Relaxed crystal structures

Li8Ca5MgSi4N12 (P2/m), relaxed in r2SCAN:
{"group": "P2/m", "cell": {"a": 5.903, "b": 9.867, "c": 5.635, "beta": 93.53}, "sites": [["Mg", "1g", 0.5, 0, 0.5], ["Ca", "1f", 0, 0.5, 0.5], ["Ca", "2k", 0, 0.1753, 0.5], ["Ca", "2l", 0.5, 0.6805, 0.5], ["Li", "4o", 0.1648, 0.3242, 0.1196], ["Li", "4o", 0.6573, 0.8304, 0.1237], ["Si", "2m", 0.1773, 0, 0.133], ["Si", "2n", 0.674, 0.5, 0.1275], ["N", "2m", 0.8757, 0, 0.186], ["N", "2n", 0.3743, 0.5, 0.1904], ["N", "4o", 0.3198, 0.1421, 0.2498], ["N", "4o", 0.8082, 0.6484, 0.2342]]}

Li4Ca3AlPN6 (P2/m), relaxed in r2SCAN:
{"group": "P2/m", "cell": {"a": 5.947, "b": 10.138, "c": 5.713, "beta": 91.69}, "sites": [["Ca", "1g", 0.5, 0, 0.5], ["Ca", "1f", 0, 0.5, 0.5], ["Ca", "2k", 0, 0.162, 0.5], ["Ca", "2l", 0.5, 0.6887, 0.5], ["Li", "4o", 0.1731, 0.3196, 0.1137], ["Li", "4o", 0.6503, 0.8336, 0.1216], ["Al", "2m", 0.175, 0, 0.1251], ["P", "2n", 0.6704, 0.5, 0.1288], ["N", "2m", 0.8594, 0, 0.211], ["N", "2n", 0.3783, 0.5, 0.1728], ["N", "4o", 0.3157, 0.1574, 0.2446], ["N", "4o", 0.7937, 0.6337, 0.226]]}

Li8Ca5MgSi4N12 (C2/m), relaxed in r2SCAN:
{"group": "C2/m", "cell": {"a": 5.906, "b": 9.872, "c": 11.255, "beta": 93.49}, "sites": [["Mg", "2d", 0, 0.5, 0.5], ["Ca", "2b", 0, 0.5, 0], ["Ca", "4h", 0, 0.1782, 0.5], ["Ca", "4g", 0, 0.1778, 0], ["Li", "8j", 0.17, 0.3308, 0.3149], ["Li", "8j", 0.849, 0.3249, 0.1939], ["Si", "4i", 0.1883, 0, 0.3181], ["Si", "4i", 0.8377, 0, 0.1876], ["N", "4i", 0.8887, 0, 0.3458], ["N", "4i", 0.1384, 0, 0.1573], ["N", "8j", 0.3279, 0.143, 0.3759], ["N", "8j", 0.6998, 0.147, 0.134]]}

Li8Ca5MgSi4N12 (C2/m), relaxed in r2SCAN:
{"group": "C2/m", "cell": {"a": 5.708, "b": 9.702, "c": 11.856, "beta": 88.7}, "sites": [["Mg", "2a", 0, 0, 0], ["Ca", "2c", 0, 0, 0.5], ["Ca", "8j", 0.0159, 0.1829, 0.2469], ["Li", "8j", 0.857, 0.3291, 0.0615], ["Li", "8j", 0.1434, 0.3232, 0.4363], ["Si", "4i", 0.3939, 0, 0.334], ["Si", "4i", 0.6397, 0, 0.1621], ["N", "4i", 0.3263, 0, 0.1835], ["N", "4i", 0.7087, 0, 0.3139], ["N", "8j", 0.2462, 0.3551, 0.0985], ["N", "8j", 0.7923, 0.3509, 0.3947]]}
